Relaxed structures: Sc2Ni3Si

Films of Sc2Ni3Si with (10-10) faces were cut to different thicknesses. Each has the bulk's composition, and bare surfaces. The in-plane lattice was held at the bulk's, and all atoms relaxed.

Sc2Ni3Si (P63/mmc), relaxed in r2SCAN+rVV10:
{"group": "P6_3/mmc", "cell": {"a": 4.952, "c": 7.631}, "sites": [["Ni", "6h", 0.1679, 0.3358, 0.75], ["Sc", "4f", "1/3", "2/3", 0.0598], ["Si", "2a", 0, 0, 0]]}

The (10-10) surface of Sc2Ni3Si (P63/mmc), 4.3 Å film, relaxed in r2SCAN:
12
Lattice="4.9673 0 0 0 7.6486 0 0 0 15.8792" pbc="T T F"
Ni 2.484 1.912 6.389
Sc 0 0.327 6.494
Sc 0 3.497 6.494
Ni 1.183 5.736 7.51
Ni 3.784 5.736 7.51
Si 2.484 0 7.94
Si 2.484 3.824 7.94
Ni 1.183 1.912 8.369
Ni 3.784 1.912 8.369
Sc 0 4.151 9.385
Sc 0 7.321 9.385
Ni 2.484 5.736 9.491

The (10-10) surface of Sc2Ni3Si (P63/mmc), 4.3 Å film, relaxed in PBEsol:
12
Lattice="4.9394 0 0 0 7.6174 0 0 0 15.8792" pbc="T T F"
Ni 2.47 1.904 6.389
Sc 0 0.33 6.505
Sc 0 3.479 6.505
Ni 1.176 5.713 7.501
Ni 3.764 5.713 7.501
Si 2.47 0 7.94
Si 2.47 3.809 7.94
Ni 1.176 1.904 8.378
Ni 3.764 1.904 8.378
Sc 0 4.139 9.374
Sc 0 7.287 9.374
Ni 2.47 5.713 9.49

The (10-10) surface of Sc2Ni3Si (P63/mmc), 4.3 Å film, relaxed in r2SCAN+rVV10:
12
Lattice="4.9522 0 0 0 7.6306 0 0 0 15.8792" pbc="T T F"
Ni 2.476 1.908 6.39
Sc 0 0.324 6.489
Sc 0 3.492 6.489
Ni 1.18 5.723 7.509
Ni 3.772 5.723 7.509
Si 2.476 0 7.94
Si 2.476 3.815 7.94
Ni 1.18 1.908 8.37
Ni 3.772 1.908 8.37
Sc 0 4.139 9.39
Sc 0 7.307 9.39
Ni 2.476 5.723 9.49

The (10-10) surface of Sc2Ni3Si (P63/mmc), 8.6 Å film, relaxed in r2SCAN:
24
Lattice="4.9673 0 0 0 7.6486 0 0 0 20.1569" pbc="T T F"
Sc 0 0.346 6.443
Sc 0 3.478 6.443
Ni 2.484 1.912 6.525
Ni 1.191 5.736 7.374
Ni 3.776 5.736 7.374
Si 2.484 0.017 7.843
Si 2.484 3.808 7.843
Ni 1.209 1.912 8.62
Ni 3.758 1.912 8.62
Sc 0 4.263 9.35
Ni 2.484 5.736 9.415
Sc 0 7.21 9.35
Ni 0 1.912 10.742
Sc 2.484 0.439 10.807
Sc 2.484 3.385 10.807
Ni 1.274 5.736 11.537
Ni 3.693 5.736 11.537
Si 0 3.841 12.314
Si 0 7.632 12.314
Ni 1.292 1.912 12.783
Ni 3.675 1.912 12.783
Ni 0 5.736 13.632
Sc 2.484 4.17 13.714
Sc 2.484 7.303 13.714

The (10-10) surface of Sc2Ni3Si (P63/mmc), 8.6 Å film, relaxed in PBEsol:
24
Lattice="4.9394 0 0 0 7.6174 0 0 0 20.1569" pbc="T T F"
Sc 0 0.343 6.478
Ni 2.47 1.904 6.531
Sc 0 3.466 6.478
Ni 1.185 5.713 7.38
Ni 3.755 5.713 7.38
Si 2.47 0.013 7.863
Si 2.47 3.795 7.863
Ni 1.2 1.904 8.621
Ni 3.739 1.904 8.621
Sc 0 4.251 9.359
Ni 2.47 5.713 9.426
Sc 0 7.175 9.359
Ni 0 1.904 10.731
Sc 2.47 0.442 10.798
Sc 2.47 3.366 10.798
Ni 1.269 5.713 11.536
Ni 3.67 5.713 11.536
Si 0 3.822 12.294
Si 0 7.604 12.294
Ni 1.285 1.904 12.777
Ni 3.655 1.904 12.777
Ni 0 5.713 13.626
Sc 2.47 4.151 13.679
Sc 2.47 7.275 13.679

The (10-10) surface of Sc2Ni3Si (P63/mmc), 8.6 Å film, relaxed in r2SCAN+rVV10:
24
Lattice="4.9522 0 0 0 7.6306 0 0 0 20.1569" pbc="T T F"
Sc 0 0.344 6.442
Sc 0 3.471 6.442
Ni 2.476 1.908 6.531
Ni 1.188 5.723 7.376
Ni 3.764 5.723 7.376
Si 2.476 0.017 7.851
Si 2.476 3.798 7.851
Ni 1.205 1.908 8.626
Ni 3.747 1.908 8.626
Sc 0 4.255 9.352
Ni 2.476 5.723 9.416
Sc 0 7.191 9.352
Ni 0 1.908 10.741
Sc 2.476 0.44 10.805
Sc 2.476 3.375 10.805
Ni 1.271 5.723 11.531
Ni 3.682 5.723 11.531
Si 0 3.833 12.306
Si 0 7.613 12.306
Ni 1.288 1.908 12.781
Ni 3.664 1.908 12.781
Ni 0 5.723 13.626
Sc 2.476 4.159 13.715
Sc 2.476 7.286 13.715

The (10-10) surface of Sc2Ni3Si (P63/mmc), 12.8 Å film, relaxed in r2SCAN:
36
Lattice="4.9673 0 0 0 7.6486 0 0 0 24.4347" pbc="T T F"
Sc 0 0.353 6.413
Sc 0 3.472 6.413
Ni 2.484 1.912 6.526
Ni 1.192 5.736 7.352
Ni 3.776 5.736 7.352
Si 2.484 0.015 7.825
Si 2.484 3.81 7.825
Ni 1.212 1.912 8.628
Ni 3.756 1.912 8.628
Sc 0 4.26 9.319
Sc 0 7.213 9.319
Ni 2.484 5.736 9.401
Sc 2.484 0.451 10.772
Ni 0 1.912 10.782
Sc 2.484 3.373 10.772
Ni 1.254 5.736 11.502
Ni 3.714 5.736 11.502
Si 0 0 12.217
Si 0 3.824 12.217
Ni 1.254 1.912 12.933
Ni 3.714 1.912 12.933
Sc 2.484 4.275 13.663
Ni 0 5.736 13.653
Sc 2.484 7.198 13.663
Ni 2.484 1.912 15.034
Sc 0 0.435 15.115
Sc 0 3.389 15.115
Ni 1.212 5.736 15.807
Ni 3.756 5.736 15.807
Si 2.484 3.839 16.61
Si 2.484 7.634 16.61
Ni 1.192 1.912 17.083
Ni 3.776 1.912 17.083
Ni 2.484 5.736 17.909
Sc 0 4.177 18.021
Sc 0 7.296 18.021

The (10-10) surface of Sc2Ni3Si (P63/mmc), 12.8 Å film, relaxed in PBEsol:
36
Lattice="4.9394 0 0 0 7.6174 0 0 0 24.4347" pbc="T T F"
Sc 0 0.348 6.465
Ni 2.47 1.904 6.544
Sc 0 3.461 6.465
Ni 1.186 5.713 7.37
Ni 3.754 5.713 7.37
Si 2.47 0.012 7.859
Si 2.47 3.797 7.859
Ni 1.203 1.904 8.642
Ni 3.736 1.904 8.642
Sc 0 4.249 9.343
Sc 0 7.177 9.343
Ni 2.47 5.713 9.423
Sc 2.47 0.452 10.781
Ni 0 1.904 10.779
Sc 2.47 3.356 10.781
Ni 1.25 5.713 11.51
Ni 3.69 5.713 11.51
Si 0 0 12.217
Si 0 3.809 12.217
Ni 1.25 1.904 12.925
Ni 3.69 1.904 12.925
Sc 2.47 4.261 13.654
Ni 0 5.713 13.656
Sc 2.47 7.165 13.654
Ni 2.47 1.904 15.011
Sc 0 0.44 15.092
Sc 0 3.369 15.092
Ni 1.203 5.713 15.793
Ni 3.736 5.713 15.793
Si 2.47 3.82 16.576
Si 2.47 7.606 16.576
Ni 1.186 1.904 17.065
Ni 3.754 1.904 17.065
Ni 2.47 5.713 17.89
Sc 0 4.156 17.97
Sc 0 7.27 17.97

The (10-10) surface of Sc2Ni3Si (P63/mmc), 12.8 Å film, relaxed in r2SCAN+rVV10:
36
Lattice="4.9522 0 0 0 7.6306 0 0 0 24.4347" pbc="T T F"
Sc 0 0.351 6.42
Sc 0 3.464 6.42
Ni 2.476 1.908 6.538
Ni 1.189 5.723 7.362
Ni 3.764 5.723 7.362
Si 2.476 0.015 7.839
Si 2.476 3.8 7.839
Ni 1.208 1.908 8.639
Ni 3.745 1.908 8.639
Sc 0 4.251 9.328
Sc 0 7.194 9.328
Ni 2.476 5.723 9.409
Sc 2.476 0.453 10.776
Ni 0 1.908 10.785
Sc 2.476 3.363 10.776
Ni 1.25 5.723 11.503
Ni 3.702 5.723 11.503
Si 0 0 12.217
Si 0 3.815 12.217
Ni 1.25 1.908 12.932
Ni 3.702 1.908 12.932
Ni 0 5.723 13.65
Sc 2.476 4.268 13.659
Sc 2.476 7.178 13.659
Ni 2.476 1.908 15.026
Sc 0 0.436 15.107
Sc 0 3.379 15.107
Ni 1.208 5.723 15.796
Ni 3.745 5.723 15.796
Si 2.476 3.83 16.596
Si 2.476 7.615 16.596
Ni 1.189 1.908 17.073
Ni 3.764 1.908 17.073
Ni 2.476 5.723 17.897
Sc 0 4.166 18.015
Sc 0 7.279 18.015
